Relaxed crystal structures

Sr3Co2O5Cl2 (Ccce), relaxed in r2SCAN+U+rVV10:
{"group": "Ccce", "origin": 2, "cell": {"a": 5.525, "b": 23.867, "c": 5.525}, "sites": [["Sr", "4a", 0, 0.25, 0.25], ["Sr", "8f", 0, 0.0931, 0.25], ["Co", "8f", 0, 0.6706, 0.25], ["O", "4b", 0, 0.25, 0.75], ["O", "16i", 0.2354, 0.1599, 0.5146], ["Cl", "8f", 0, 0.5447, 0.25]]}

CoRu2O6 (P-31m), relaxed in r2SCAN+U+rVV10:
{"group": "P-31m", "cell": {"a": 5.016, "c": 4.338}, "sites": [["Co", "1a", 0, 0, 0], ["Ru", "2d", "1/3", "2/3", 0.5], ["O", "6k", 0.3459, 0, 0.2576]]}

Ni3CoO4 (Pm-3m), relaxed in r2SCAN+U+rVV10:
{"group": "Pm-3m", "cell": {"a": 4.19}, "sites": [["Co", "1a", 0, 0, 0], ["Ni", "3c", 0, 0.5, 0.5], ["O", "1b", 0.5, 0.5, 0.5], ["O", "3d", 0.5, 0, 0]]}

Cs2Co2O5 (R32), relaxed in r2SCAN+U+rVV10:
{"group": "R32", "cell": {"a": 5.411, "c": 23.032}, "sites": [["Cs", "6c", 0, 0, 0.102], ["Co", "6c", 0, 0, 0.3076], ["O", "6c", 0, 0, 0.233], ["O", "9d", 0.3798, 0, 0]]}

Cs2CoO3 (Cmcm), relaxed in r2SCAN+U+rVV10:
{"group": "Cmcm", "cell": {"a": 12.904, "b": 6.786, "c": 5.976}, "sites": [["Cs", "8g", 0.1527, 0.2803, 0.25], ["Co", "4c", 0, 0.8424, 0.25], ["O", "4a", 0, 0, 0], ["O", "8g", 0.1152, 0.7072, 0.25]]}

K2CoO3 (Cmcm), relaxed in r2SCAN+U+rVV10:
{"group": "Cmcm", "cell": {"a": 11.645, "b": 6.396, "c": 5.678}, "sites": [["K", "8g", 0.1505, 0.2752, 0.25], ["Co", "4c", 0, 0.8228, 0.25], ["O", "4a", 0, 0, 0], ["O", "8g", 0.1284, 0.6827, 0.25]]}

RbCoO2 (P21/c), relaxed in r2SCAN+U+rVV10:
{"group": "P2_1/c", "cell": {"a": 6.403, "b": 7.927, "c": 5.948, "beta": 114.85}, "sites": [["Rb", "4e", 0.1642, 0.0735, 0.3275], ["Co", "4e", 0.3899, 0.6465, 0.435], ["O", "4e", 0.289, 0.7372, 0.1311], ["O", "4e", 0.2968, 0.0834, 0.8922]]}

RbCoO2 (P4/nmm), relaxed in r2SCAN+U+rVV10:
{"group": "P4/nmm", "origin": 2, "cell": {"a": 3.856, "c": 8.144}, "sites": [["Rb", "2c", 0.25, 0.25, 0.6561], ["Co", "2c", 0.25, 0.25, 0.0841], ["O", "2c", 0.25, 0.25, 0.2966], ["O", "2a", 0.75, 0.25, 0]]}
